Relaxed structures from a DFT study of these cases:
- a 2-atom W cluster on hydroxylated α-Al2O3(0001), with 15.3 bridging OH per nm²
- a single W adatom on hydroxylated α-Al2O3(0001), with 15.3 bridging OH per nm²
- a 3-atom W cluster on hydroxylated α-Al2O3(0001), with 15.3 bridging OH per nm²
- a 4-atom W cluster on hydroxylated α-Al2O3(0001), with 15.3 bridging OH per nm²
- a 5-atom W cluster on hydroxylated α-Al2O3(0001), with 15.3 bridging OH per nm²
- a 6-atom W cluster on hydroxylated α-Al2O3(0001), with 15.3 bridging OH per nm²

They can include metastable forms and reference structures, such as a clean host or a free molecule. Learned potentials proposed many of the starting structures, and made any amorphous part.

A slab (Al49H21O84W4), relaxed in r2SCAN+rVV10 with the first 35 atoms held:
158
Lattice="12.5758 0 0 -6.2879 10.891 0 0 0 26" pbc="T T F"
Al 0.001 0 2
Al 8.085 1.556 2
Al 3.594 3.112 2
Al -0.897 4.668 2
Al 7.187 6.224 2
Al 2.696 7.78 2
Al -1.796 9.336 2
O 11.002 0.59 2.137
O 1.299 1.069 2.137
O 3.871 1.453 2.137
O 6.511 2.146 2.137
O 9.383 2.625 2.137
O -0.621 3.009 2.137
O 2.019 3.702 2.137
O 4.892 4.181 2.137
O 7.464 4.565 2.137
O -2.472 5.258 2.137
O 0.401 5.737 2.137
O 2.972 6.121 2.137
O 5.612 6.814 2.137
O -4.091 7.293 2.137
O -1.519 7.677 2.137
O 1.121 8.369 2.137
O 3.994 8.848 2.137
O 6.565 9.233 2.137
O -3.37 9.925 2.137
O -0.498 10.404 2.137
O 2.074 10.788 2.137
Al 5.39 1.038 3.002
Al 0.899 2.594 3.002
Al 8.984 4.149 3.002
Al 4.492 5.705 3.002
Al 0.001 7.261 3.002
Al -4.49 8.817 3.002
Al 3.594 10.373 3.002
Al 2.699 0.52 3.279
Al 10.778 2.078 3.28
Al 6.288 3.629 3.283
Al 1.797 5.186 3.284
Al -2.693 6.742 3.283
Al 5.39 8.296 3.278
Al 0.898 9.855 3.281
O 4.279 0.064 4.279
O 6.788 0.559 4.275
O 9.596 0.933 4.281
O -0.217 1.626 4.274
O 2.297 2.115 4.277
O 5.107 2.488 4.278
O 7.869 3.18 4.282
O 10.383 3.671 4.283
O 0.611 4.045 4.285
O 3.378 4.73 4.281
O 5.891 5.227 4.282
O 8.7 5.602 4.284
O -1.114 6.289 4.284
O 1.398 6.782 4.282
O 4.21 7.153 4.277
O 6.972 7.841 4.281
O -3.092 8.335 4.28
O -0.281 8.71 4.283
O 2.476 9.401 4.275
O 4.991 9.897 4.273
O -4.773 10.269 4.269
Al 0.003 0.003 5.119
Al 2.695 7.779 5.144
Al 8.078 1.556 5.155
Al 3.598 3.105 5.158
Al -0.901 4.671 5.162
Al 7.19 6.218 5.155
Al -1.79 9.335 5.154
Al 5.393 1.034 5.617
Al 0.899 2.603 5.609
Al 8.979 4.152 5.619
Al 4.485 5.691 5.611
Al -0.002 7.261 5.624
Al -4.48 8.814 5.603
Al 3.581 10.384 5.607
O 3.8 8.738 6.432
O 6.564 9.448 6.435
O -3.179 9.817 6.447
O 8.353 0.116 6.462
O 11.199 0.502 6.461
O 1.115 0.967 6.452
O 3.871 1.675 6.462
O 6.697 2.03 6.469
O 9.194 2.515 6.462
O -0.619 3.222 6.486
O 2.206 3.587 6.467
O 4.709 4.07 6.471
O 7.459 4.791 6.473
O -2.289 5.147 6.474
O 0.215 5.626 6.476
O 2.969 6.336 6.459
O 5.797 6.699 6.471
O 8.284 7.191 6.487
O -1.523 7.897 6.473
O 1.308 8.258 6.485
O -0.674 10.294 6.471
Al 5.366 8.286 7.316
Al 2.716 0.514 7.393
Al 10.76 2.091 7.39
Al 6.291 3.619 7.406
Al 1.801 5.17 7.403
Al -2.695 6.739 7.416
Al 0.904 9.851 7.421
Al 0.027 0.02 7.651
Al 8.077 1.562 7.73
Al 3.573 3.12 7.738
Al -0.912 4.694 7.745
Al 7.153 6.235 7.737
Al 2.677 7.761 7.714
Al -1.816 9.354 7.721
O 9.642 1.1 8.547
O 5.146 9.779 8.508
O -4.759 10.421 8.522
O 6.954 0.441 8.621
O 2.419 1.993 8.581
O 5.114 2.648 8.573
O 7.662 3.086 8.621
O 10.519 3.557 8.58
O 0.623 4.198 8.58
O 3.173 4.642 8.628
O 6.026 5.12 8.611
O 8.686 5.789 8.593
O -1.333 6.207 8.639
O 1.558 6.647 8.62
O 4.232 7.34 8.553
O -2.979 8.242 8.576
H 7.595 8.36 8.559
O -0.289 8.885 8.596
O 2.336 9.312 8.567
H 4.231 10.121 8.575
O -2.217 10.874 8.612
H 4.808 0.613 8.657
O -0.365 1.521 8.7
H 0.404 2.134 8.65
H 8.407 3.708 8.657
H 3.929 5.251 8.669
H -0.596 6.838 8.697
O 6.77 7.833 8.655
H 7.246 0.287 9.523
H 9.752 1.125 9.516
H 2.626 1.732 9.485
H 5.271 2.856 9.494
H -1.934 3.357 9.511
H 0.796 4.427 9.494
H 6.338 4.882 9.487
H 8.851 6.008 9.512
H 1.932 6.372 9.461
H 4.308 7.587 9.493
H -2.77 8.074 9.498
H -0.207 9.17 9.507
H 2.443 9.434 9.52
H -4.619 10.61 9.474
W 6.013 9.22 10.482
W 12.043 0.812 10.902
W 4.561 10.039 12.128
W -5.517 10.38 12.306

A slab (Al49H21O84W4, net moment 2 μB), relaxed in r2SCAN+rVV10 with the first 35 atoms held:
158
Lattice="12.5758 0 0 -6.2879 10.891 0 0 0 26" pbc="T T F"
Al 0.001 0 2
Al 8.085 1.556 2
Al 3.594 3.112 2
Al -0.897 4.668 2
Al 7.187 6.224 2
Al 2.696 7.78 2
Al -1.796 9.336 2
O 11.002 0.59 2.137
O 1.299 1.069 2.137
O 3.871 1.453 2.137
O 6.511 2.146 2.137
O 9.383 2.625 2.137
O -0.621 3.009 2.137
O 2.019 3.702 2.137
O 4.892 4.181 2.137
O 7.464 4.565 2.137
O -2.472 5.258 2.137
O 0.401 5.737 2.137
O 2.972 6.121 2.137
O 5.612 6.814 2.137
O -4.091 7.293 2.137
O -1.519 7.677 2.137
O 1.121 8.369 2.137
O 3.994 8.848 2.137
O 6.565 9.233 2.137
O -3.37 9.925 2.137
O -0.498 10.404 2.137
O 2.074 10.788 2.137
Al 5.39 1.038 3.002
Al 0.899 2.594 3.002
Al 8.984 4.149 3.002
Al 4.492 5.705 3.002
Al 0.001 7.261 3.002
Al -4.49 8.817 3.002
Al 3.594 10.373 3.002
Al 2.696 0.517 3.278
Al 10.779 2.076 3.28
Al 6.291 3.633 3.281
Al 1.796 5.189 3.281
Al -2.693 6.742 3.281
Al 5.39 8.297 3.284
Al 0.9 9.853 3.282
O 4.277 0.066 4.281
O 6.79 0.559 4.279
O 9.6 0.931 4.283
O -0.215 1.617 4.277
O 2.297 2.113 4.275
O 5.107 2.49 4.279
O 7.867 3.178 4.278
O 10.38 3.67 4.273
O 0.615 4.041 4.281
O 3.38 4.735 4.279
O 5.89 5.228 4.281
O 8.698 5.601 4.277
O -1.115 6.29 4.274
O 1.403 6.782 4.279
O 4.207 7.157 4.286
O 6.97 7.846 4.283
O -3.093 8.34 4.276
O -0.282 8.713 4.277
O 2.482 9.401 4.285
O 4.991 9.895 4.283
O -4.775 10.27 4.279
Al 0.001 0 5.142
Al 3.594 3.112 5.131
Al 8.087 1.557 5.151
Al -0.907 4.669 5.157
Al 7.19 6.222 5.158
Al 2.694 7.779 5.162
Al -1.793 9.331 5.153
Al 5.396 1.033 5.611
Al 0.896 2.603 5.603
Al 8.983 4.157 5.611
Al 4.494 5.712 5.617
Al -0.004 7.264 5.611
Al -4.491 8.809 5.612
Al 3.591 10.368 5.62
O 0.207 5.624 6.439
O 8.364 0.119 6.473
O 11.185 0.48 6.49
O 1.112 0.977 6.47
O 3.87 1.675 6.459
O 6.695 2.034 6.467
O 9.187 2.519 6.457
O -0.635 3.206 6.453
O 2.233 3.59 6.456
O 4.718 4.082 6.475
O 7.465 4.791 6.464
O -2.281 5.14 6.459
O 2.974 6.329 6.482
O 5.799 6.703 6.475
O 8.303 7.184 6.466
O -1.521 7.904 6.46
O 1.311 8.256 6.465
O 3.812 8.739 6.481
O 6.563 9.457 6.462
O -3.188 9.814 6.46
O -0.682 10.297 6.467
Al 2.697 0.508 7.367
Al 10.74 2.086 7.378
Al 6.316 3.637 7.402
Al 1.763 5.182 7.364
Al -2.68 6.729 7.393
Al 5.392 8.29 7.408
Al 0.902 9.844 7.399
Al 8.056 1.567 7.723
Al 3.633 3.128 7.675
Al -0.879 4.675 7.747
Al 7.173 6.247 7.735
Al 2.675 7.786 7.747
Al -1.821 9.356 7.728
Al 6.283 10.883 7.702
H 0.288 2.258 8.43
O 0.673 4.183 8.514
O 4.066 0.014 8.603
O 6.934 0.442 8.609
H 4.837 0.608 8.627
O 9.604 1.126 8.601
O -0.377 1.563 8.63
O 2.482 2.075 8.645
O 5.137 2.655 8.56
O 7.679 3.097 8.621
O -2.036 3.559 8.589
H 8.433 3.711 8.642
O 6.043 5.113 8.615
O 8.714 5.765 8.565
O -1.314 6.205 8.609
O 1.528 6.652 8.559
O 4.218 7.32 8.59
O 6.771 7.772 8.626
O -2.952 8.228 8.596
O -0.283 8.885 8.572
O 2.266 9.31 8.637
O 5.166 9.795 8.641
O -4.752 10.487 8.565
O 3.154 4.592 8.707
H -0.566 6.822 8.651
H 7.534 8.374 8.664
H 3.016 9.926 8.692
H 3.863 5.251 8.837
H 2.895 1.644 9.416
H 7.293 0.18 9.46
H 9.67 1.507 9.482
H 5.259 2.869 9.487
H -1.779 3.427 9.517
H 6.407 4.846 9.463
H 8.908 5.957 9.482
H 1.588 6.416 9.491
H 4.362 7.57 9.504
H -2.622 7.973 9.461
H -0.114 9.112 9.487
H 5.576 9.496 9.459
H -4.648 10.723 9.503
W 1.629 3.665 10.205
W -0.001 1.793 10.848
H 1.195 5.124 11.151
W 2.015 1.78 12.022
W 0.543 3.57 12.33

A slab (Al49H21O84W4), relaxed in PBEsol with the first 35 atoms held:
158
Lattice="12.5758 0 0 -6.2879 10.891 0 0 0 26" pbc="T T F"
Al 0.001 0 2
Al 8.085 1.556 2
Al 3.594 3.112 2
Al -0.897 4.668 2
Al 7.187 6.224 2
Al 2.696 7.78 2
Al -1.796 9.336 2
O 11.002 0.59 2.137
O 1.299 1.069 2.137
O 3.871 1.453 2.137
O 6.511 2.146 2.137
O 9.383 2.625 2.137
O -0.621 3.009 2.137
O 2.019 3.702 2.137
O 4.892 4.181 2.137
O 7.464 4.565 2.137
O -2.472 5.258 2.137
O 0.401 5.737 2.137
O 2.972 6.121 2.137
O 5.612 6.814 2.137
O -4.091 7.293 2.137
O -1.519 7.677 2.137
O 1.121 8.369 2.137
O 3.994 8.848 2.137
O 6.565 9.233 2.137
O -3.37 9.925 2.137
O -0.498 10.404 2.137
O 2.074 10.788 2.137
Al 5.39 1.038 3.002
Al 0.899 2.594 3.002
Al 8.984 4.149 3.002
Al 4.492 5.705 3.002
Al 0.001 7.261 3.002
Al -4.49 8.817 3.002
Al 3.594 10.373 3.002
Al 2.696 0.517 3.291
Al 10.78 2.075 3.293
Al 6.29 3.631 3.292
Al 1.798 5.188 3.292
Al -2.695 6.743 3.29
Al 5.39 8.298 3.298
Al 0.9 9.854 3.293
O 4.278 0.064 4.284
O 6.792 0.556 4.288
O 9.606 0.932 4.298
O -0.22 1.619 4.287
O 2.293 2.113 4.285
O 5.114 2.492 4.285
O 7.867 3.177 4.291
O 10.376 3.668 4.282
O 0.616 4.042 4.284
O 3.381 4.736 4.289
O 5.887 5.223 4.294
O 8.696 5.6 4.287
O -1.12 6.293 4.277
O 1.403 6.781 4.289
O 4.209 7.156 4.298
O 6.966 7.846 4.293
O -3.096 8.334 4.285
O -0.279 8.711 4.288
O 2.481 9.404 4.295
O 4.991 9.897 4.301
O -4.772 10.265 4.287
Al -0.904 4.669 5.148
Al 0.009 0.003 5.167
Al 8.088 1.553 5.167
Al 3.598 3.107 5.153
Al 7.186 6.221 5.171
Al 2.696 7.781 5.175
Al -1.797 9.333 5.163
Al 5.395 1.032 5.622
Al 0.897 2.597 5.621
Al 8.971 4.15 5.621
Al 4.49 5.702 5.631
Al -0.006 7.268 5.616
Al -4.495 8.812 5.623
Al 3.599 10.372 5.636
O 3.87 1.671 6.447
O 0.195 5.631 6.442
O 8.372 0.119 6.494
O 11.188 0.486 6.538
O 1.098 0.957 6.475
O 6.701 2.029 6.487
O 9.194 2.522 6.487
O -0.641 3.211 6.464
O 2.225 3.616 6.465
O 4.702 4.081 6.514
O 7.455 4.786 6.488
O -2.297 5.147 6.472
O 2.975 6.325 6.51
O 5.793 6.698 6.498
O 8.293 7.183 6.484
O -1.523 7.9 6.474
O 1.313 8.249 6.49
O 3.81 8.738 6.5
O 6.559 9.452 6.485
O -3.185 9.807 6.477
O -0.674 10.292 6.479
Al 2.703 0.501 7.406
Al 10.761 2.09 7.419
Al 6.296 3.621 7.428
Al 1.757 5.186 7.38
Al -2.698 6.743 7.406
Al 5.391 8.291 7.423
Al 0.906 9.844 7.416
Al 3.588 3.101 7.724
Al -0.937 4.692 7.721
Al -1.813 9.354 7.748
Al 8.065 1.568 7.752
Al 7.158 6.238 7.761
Al 2.675 7.78 7.774
Al -6.287 10.889 7.756
O 2.399 1.996 8.49
H 0.447 2.2 8.505
O 0.625 4.192 8.471
O 9.623 1.121 8.644
O 5.126 2.608 8.572
O -2.032 3.55 8.642
O 8.708 5.746 8.595
O -1.321 6.215 8.643
O 1.524 6.634 8.602
H -0.553 6.836 8.65
O 4.222 7.303 8.622
O -2.95 8.216 8.632
O -0.271 8.858 8.599
O -4.752 10.416 8.609
O -2.213 10.878 8.64
O 6.952 0.428 8.655
H 4.813 0.64 8.672
O -0.299 1.574 8.749
O 7.677 3.102 8.663
H 8.437 3.733 8.666
O 6.03 5.096 8.664
O 6.773 7.773 8.664
H 7.542 8.394 8.681
O 2.279 9.313 8.675
O 5.158 9.781 8.684
H 3.051 9.926 8.708
O 3.192 4.57 8.839
H 3.959 5.206 8.821
H 7.4 0.113 9.457
H 9.679 1.567 9.504
H 2.502 1.854 9.476
H 5.221 2.771 9.523
H -1.609 3.391 9.521
H 0.711 4.29 9.468
H 6.47 4.76 9.464
H 8.884 6.025 9.504
H 1.67 6.337 9.521
H 4.363 7.627 9.523
H -2.526 7.911 9.451
H -0.119 9.17 9.502
H 5.641 9.428 9.453
H -4.597 10.777 9.51
W 0.191 1.922 11.019
W 2.529 3.945 11.036
W 2.318 1.813 11.838
W 0.384 4.056 11.808

A slab (Al49H21O84W4), relaxed in rev-vdW-DF2 with the first 35 atoms held:
158
Lattice="12.5758 0 0 -6.2879 10.891 0 0 0 26" pbc="T T F"
Al 0.001 0 2
Al 8.085 1.556 2
Al 3.594 3.112 2
Al -0.897 4.668 2
Al 7.187 6.224 2
Al 2.696 7.78 2
Al -1.796 9.336 2
O 11.002 0.59 2.137
O 1.299 1.069 2.137
O 3.871 1.453 2.137
O 6.511 2.146 2.137
O 9.383 2.625 2.137
O -0.621 3.009 2.137
O 2.019 3.702 2.137
O 4.892 4.181 2.137
O 7.464 4.565 2.137
O -2.472 5.258 2.137
O 0.401 5.737 2.137
O 2.972 6.121 2.137
O 5.612 6.814 2.137
O -4.091 7.293 2.137
O -1.519 7.677 2.137
O 1.121 8.369 2.137
O 3.994 8.848 2.137
O 6.565 9.233 2.137
O -3.37 9.925 2.137
O -0.498 10.404 2.137
O 2.074 10.788 2.137
Al 5.39 1.038 3.002
Al 0.899 2.594 3.002
Al 8.984 4.149 3.002
Al 4.492 5.705 3.002
Al 0.001 7.261 3.002
Al -4.49 8.817 3.002
Al 3.594 10.373 3.002
Al 2.696 0.517 3.299
Al 10.78 2.075 3.3
Al 6.29 3.631 3.3
Al 1.798 5.188 3.3
Al -2.696 6.743 3.298
Al 5.39 8.298 3.306
Al 0.9 9.854 3.301
O 4.277 0.064 4.294
O 6.793 0.556 4.298
O 9.605 0.933 4.307
O -0.221 1.618 4.297
O 2.294 2.113 4.295
O 5.113 2.494 4.295
O 7.867 3.177 4.301
O 10.378 3.668 4.291
O 0.615 4.043 4.294
O 3.38 4.735 4.299
O 5.889 5.223 4.304
O 8.696 5.601 4.297
O -1.12 6.292 4.287
O 1.405 6.781 4.298
O 4.208 7.157 4.308
O 6.965 7.845 4.303
O -3.094 8.334 4.295
O -0.28 8.713 4.298
O 2.48 9.403 4.305
O 4.992 9.896 4.311
O -4.773 10.267 4.297
Al 0.008 0.002 5.181
Al 8.088 1.554 5.181
Al 3.597 3.107 5.168
Al -0.904 4.669 5.162
Al 7.186 6.221 5.186
Al 2.696 7.781 5.189
Al -1.797 9.333 5.178
Al 5.395 1.032 5.639
Al 0.897 2.597 5.636
Al 8.972 4.151 5.638
Al 4.49 5.702 5.648
Al -0.005 7.269 5.632
Al -4.495 8.812 5.64
Al 3.598 10.372 5.653
O 8.37 0.117 6.516
O 1.1 0.958 6.495
O 3.871 1.67 6.47
O 6.7 2.031 6.507
O 9.196 2.521 6.507
O -0.64 3.211 6.485
O 2.222 3.616 6.486
O 4.704 4.081 6.534
O 7.455 4.784 6.51
O -2.298 5.149 6.492
O 0.198 5.632 6.463
O 2.974 6.324 6.531
O 5.792 6.699 6.519
O 8.295 7.183 6.505
O -1.522 7.899 6.497
O 1.312 8.252 6.509
O 3.812 8.738 6.521
O 6.559 9.451 6.508
O -3.185 9.809 6.496
O -0.673 10.293 6.502
O 11.187 0.487 6.556
Al 2.704 0.502 7.429
Al 10.762 2.089 7.443
Al 1.759 5.186 7.407
Al -2.697 6.743 7.434
Al 0.907 9.844 7.445
Al 6.297 3.621 7.455
Al 5.393 8.292 7.451
Al -0.935 4.692 7.744
Al 0 0.001 7.782
Al 8.066 1.568 7.778
Al 3.588 3.104 7.752
Al 7.159 6.238 7.788
Al 2.677 7.781 7.799
Al -1.812 9.354 7.774
O 2.403 1.996 8.525
O 0.623 4.194 8.507
H 0.442 2.198 8.55
O 5.125 2.613 8.603
O 8.709 5.747 8.626
O 1.523 6.64 8.63
O -0.271 8.858 8.629
O -4.752 10.415 8.631
O 6.943 0.435 8.678
H 4.816 0.631 8.714
O 9.623 1.117 8.67
O 7.678 3.097 8.693
O -2.041 3.557 8.661
H 8.435 3.726 8.711
O 6.025 5.102 8.691
O -1.319 6.211 8.673
H -0.556 6.833 8.693
O 4.221 7.304 8.652
O 6.772 7.77 8.694
O -2.956 8.222 8.658
H 7.537 8.391 8.723
O 2.279 9.31 8.705
O 5.151 9.789 8.709
O -2.212 10.876 8.672
O -0.305 1.573 8.777
H 3.046 9.924 8.754
O 3.189 4.572 8.865
H 3.952 5.207 8.856
H 7.342 0.151 9.516
H 9.68 1.525 9.548
H 2.513 1.85 9.504
H 0.705 4.308 9.496
H 6.428 4.796 9.521
H 8.883 5.998 9.544
H -2.579 7.949 9.508
H -0.118 9.138 9.543
H 5.59 9.464 9.513
H -4.588 10.738 9.54
H 5.237 2.761 9.555
H -1.66 3.406 9.555
H 1.663 6.377 9.557
H 4.363 7.598 9.563
W 0.175 1.92 11.098
W 2.528 3.954 11.117
W 2.318 1.805 11.913
W 0.366 4.071 11.883

A slab (Al49H21O84W4, net moment 2 μB), relaxed in PBEsol with the first 35 atoms held:
158
Lattice="12.5758 0 0 -6.2879 10.891 0 0 0 26" pbc="T T F"
Al 0.001 0 2
Al 8.085 1.556 2
Al 3.594 3.112 2
Al -0.897 4.668 2
Al 7.187 6.224 2
Al 2.696 7.78 2
Al -1.796 9.336 2
O 11.002 0.59 2.137
O 1.299 1.069 2.137
O 3.871 1.453 2.137
O 6.511 2.146 2.137
O 9.383 2.625 2.137
O -0.621 3.009 2.137
O 2.019 3.702 2.137
O 4.892 4.181 2.137
O 7.464 4.565 2.137
O -2.472 5.258 2.137
O 0.401 5.737 2.137
O 2.972 6.121 2.137
O 5.612 6.814 2.137
O -4.091 7.293 2.137
O -1.519 7.677 2.137
O 1.121 8.369 2.137
O 3.994 8.848 2.137
O 6.565 9.233 2.137
O -3.37 9.925 2.137
O -0.498 10.404 2.137
O 2.074 10.788 2.137
Al 5.39 1.038 3.002
Al 0.899 2.594 3.002
Al 8.984 4.149 3.002
Al 4.492 5.705 3.002
Al 0.001 7.261 3.002
Al -4.49 8.817 3.002
Al 3.594 10.373 3.002
Al 2.699 0.518 3.294
Al 10.781 2.071 3.288
Al 6.287 3.635 3.293
Al 1.802 5.187 3.292
Al -2.695 6.745 3.292
Al 5.39 8.298 3.296
Al 0.898 9.853 3.295
O 4.28 0.066 4.292
O 6.79 0.555 4.294
O 9.595 0.927 4.287
O -0.21 1.616 4.286
O 2.305 2.113 4.287
O 5.112 2.489 4.291
O 7.863 3.185 4.282
O 10.379 3.67 4.276
O 0.626 4.046 4.278
O 3.377 4.739 4.292
O 5.886 5.231 4.286
O 8.699 5.603 4.287
O -1.108 6.292 4.284
O 1.4 6.78 4.296
O 4.205 7.158 4.295
O 6.971 7.851 4.291
O -3.085 8.334 4.291
O -0.279 8.709 4.3
O 2.473 9.404 4.298
O 4.989 9.89 4.287
O -4.764 10.267 4.289
Al -0.892 4.666 5.127
Al 8.079 1.563 5.157
Al 3.605 3.118 5.174
Al 7.177 6.23 5.172
Al 2.696 7.779 5.178
Al -1.794 9.337 5.177
Al -6.279 10.88 5.165
Al 5.395 1.04 5.632
Al 0.927 2.581 5.613
Al 8.965 4.167 5.608
Al 4.493 5.716 5.636
Al 0.012 7.257 5.628
Al -4.488 8.817 5.632
Al 3.584 10.364 5.622
O 9.19 2.504 6.429
O -0.617 3.221 6.421
O 8.363 0.123 6.515
O 11.188 0.474 6.47
O 1.13 0.961 6.493
O 3.881 1.66 6.49
O 6.701 2.047 6.496
O 2.217 3.577 6.479
O 4.705 4.084 6.491
O 7.446 4.802 6.473
O -2.267 5.162 6.46
O 0.225 5.626 6.497
O 2.966 6.339 6.511
O 5.793 6.724 6.497
O 8.31 7.182 6.475
O -1.5 7.861 6.514
O 1.313 8.254 6.508
O 3.799 8.748 6.491
O 6.57 9.476 6.481
O -3.167 9.788 6.495
O -0.679 10.292 6.494
Al 10.781 2.058 7.293
Al 2.732 0.489 7.438
Al 6.287 3.672 7.432
Al 1.817 5.153 7.435
Al -2.702 6.723 7.419
Al 5.396 8.352 7.442
Al 0.894 9.864 7.421
Al 8.088 1.581 7.746
Al -0.876 4.628 7.678
Al 0.019 0.056 7.765
Al 3.593 3.086 7.767
Al 7.189 6.279 7.762
Al 2.723 7.787 7.766
Al -1.788 9.287 7.779
O 10.414 3.546 8.43
H 9.509 3.97 8.367
O 6.866 0.524 8.646
O -0.443 1.626 8.616
O 2.465 1.96 8.635
O 7.718 3.14 8.568
O 0.628 4.162 8.563
O 8.735 5.736 8.554
O 6.786 7.818 8.627
O -2.916 8.157 8.631
O 2.306 9.364 8.624
O 5.112 9.883 8.608
O -4.749 10.418 8.61
H 4.932 0.384 8.74
O 9.644 1.21 8.696
H 0.304 2.278 8.658
O 5.146 2.799 8.667
O 3.158 4.625 8.657
H 4.019 5.088 8.704
O 5.972 5.216 8.65
O 1.487 6.701 8.678
O 4.243 7.473 8.687
H 7.532 8.46 8.674
O -0.229 8.977 8.678
O -2.212 10.804 8.679
H 9.882 0.249 8.785
O -1.283 6.059 8.802
H -0.378 6.46 8.846
H 0.158 8.085 8.779
H 5.593 1.956 8.874
H 4.696 6.641 8.926
H 2.792 1.762 9.527
H 7.938 3.265 9.538
H 6.244 4.899 9.532
H 8.873 5.682 9.541
H 1.789 6.353 9.541
H -2.718 7.908 9.549
H 1.986 9.226 9.529
H 5.303 9.528 9.492
H -4.581 10.66 9.532
H 7.132 0.284 9.551
H 0.603 4.261 9.559
W 10.465 2.691 10.407
W -1.622 5.06 10.976
W 9.482 3.684 12.299
W -0.714 3.458 12.394

A slab (Al49H21O84W4, net moment 2 μB), relaxed in rev-vdW-DF2 with the first 35 atoms held:
158
Lattice="12.5758 0 0 -6.2879 10.891 0 0 0 26" pbc="T T F"
Al 0.001 0 2
Al 8.085 1.556 2
Al 3.594 3.112 2
Al -0.897 4.668 2
Al 7.187 6.224 2
Al 2.696 7.78 2
Al -1.796 9.336 2
O 11.002 0.59 2.137
O 1.299 1.069 2.137
O 3.871 1.453 2.137
O 6.511 2.146 2.137
O 9.383 2.625 2.137
O -0.621 3.009 2.137
O 2.019 3.702 2.137
O 4.892 4.181 2.137
O 7.464 4.565 2.137
O -2.472 5.258 2.137
O 0.401 5.737 2.137
O 2.972 6.121 2.137
O 5.612 6.814 2.137
O -4.091 7.293 2.137
O -1.519 7.677 2.137
O 1.121 8.369 2.137
O 3.994 8.848 2.137
O 6.565 9.233 2.137
O -3.37 9.925 2.137
O -0.498 10.404 2.137
O 2.074 10.788 2.137
Al 5.39 1.038 3.002
Al 0.899 2.594 3.002
Al 8.984 4.149 3.002
Al 4.492 5.705 3.002
Al 0.001 7.261 3.002
Al -4.49 8.817 3.002
Al 3.594 10.373 3.002
Al 2.698 0.518 3.302
Al 10.78 2.072 3.295
Al 6.286 3.634 3.3
Al 1.802 5.187 3.3
Al -2.695 6.745 3.3
Al 5.39 8.298 3.304
Al 0.897 9.853 3.303
O 4.277 0.065 4.303
O 6.79 0.555 4.302
O 9.594 0.929 4.296
O -0.212 1.615 4.295
O 2.305 2.112 4.298
O 5.11 2.49 4.302
O 7.861 3.183 4.291
O 10.379 3.669 4.287
O 0.623 4.047 4.287
O 3.376 4.738 4.301
O 5.888 5.23 4.297
O 8.697 5.603 4.297
O -1.111 6.291 4.295
O 1.401 6.78 4.306
O 4.204 7.159 4.304
O 6.969 7.85 4.301
O -3.085 8.333 4.302
O -0.281 8.711 4.31
O 2.472 9.401 4.307
O 4.99 9.889 4.296
O -4.766 10.268 4.299
Al -0.893 4.665 5.145
Al 8.078 1.562 5.169
Al 3.602 3.118 5.189
Al 7.177 6.23 5.186
Al 2.695 7.778 5.192
Al -1.796 9.337 5.192
Al -6.281 10.879 5.179
Al 5.391 1.039 5.649
Al 0.925 2.581 5.629
Al 8.964 4.166 5.623
Al 0.009 7.257 5.645
Al -4.489 8.816 5.648
Al 3.583 10.362 5.637
Al 4.491 5.715 5.652
O 9.188 2.506 6.45
O -0.618 3.219 6.444
O 8.36 0.118 6.53
O 11.186 0.475 6.487
O 1.127 0.961 6.514
O 3.878 1.659 6.516
O 6.698 2.045 6.515
O 2.215 3.58 6.497
O 4.706 4.083 6.511
O 7.444 4.797 6.493
O -2.274 5.159 6.483
O 0.222 5.627 6.516
O 2.966 6.337 6.53
O 5.79 6.721 6.52
O 8.309 7.182 6.498
O -1.504 7.861 6.537
O 1.308 8.255 6.529
O 3.8 8.746 6.512
O 6.567 9.471 6.502
O -3.172 9.791 6.516
O -0.681 10.294 6.516
Al 10.778 2.059 7.315
Al -2.702 6.721 7.448
Al 0.89 9.863 7.447
Al 2.726 0.491 7.467
Al 6.285 3.666 7.454
Al 1.812 5.156 7.458
Al 5.394 8.347 7.469
Al -0.883 4.632 7.71
Al 0.015 0.05 7.79
Al 8.088 1.574 7.767
Al 3.589 3.088 7.793
Al 7.185 6.272 7.786
Al 2.718 7.786 7.793
Al -1.795 9.289 7.805
H 9.516 3.947 8.428
O 10.423 3.537 8.477
O -0.44 1.619 8.646
O 7.726 3.137 8.594
O 0.625 4.168 8.589
O 8.728 5.733 8.59
O 2.306 9.365 8.649
O 5.11 9.878 8.635
O -4.755 10.422 8.642
O 6.876 0.521 8.681
O 9.644 1.194 8.71
O 2.45 1.971 8.658
H 0.315 2.258 8.689
O 5.142 2.798 8.698
O 3.155 4.625 8.685
H 4.007 5.096 8.747
O 5.977 5.206 8.679
O 1.495 6.7 8.708
O 4.235 7.477 8.72
O 6.784 7.808 8.661
O -2.926 8.161 8.661
H 7.529 8.445 8.721
O -0.239 8.979 8.709
O -2.222 10.802 8.712
H 9.864 0.232 8.798
H 4.912 0.384 8.809
O -1.305 6.059 8.822
H 0.143 8.094 8.843
H 5.566 1.954 8.929
H -0.421 6.484 8.892
H 4.671 6.66 9.015
H 5.275 9.551 9.534
H 7.137 0.284 9.588
H 2.713 1.807 9.578
H 7.865 3.222 9.573
H 0.637 4.262 9.58
H 6.234 4.902 9.569
H 8.859 5.738 9.571
H 1.79 6.369 9.58
H -2.73 7.938 9.586
H 2.031 9.248 9.572
H -4.591 10.64 9.571
W 10.516 2.627 10.461
W -1.603 5.003 11.114
W -0.581 3.366 12.421
W 9.594 3.52 12.446
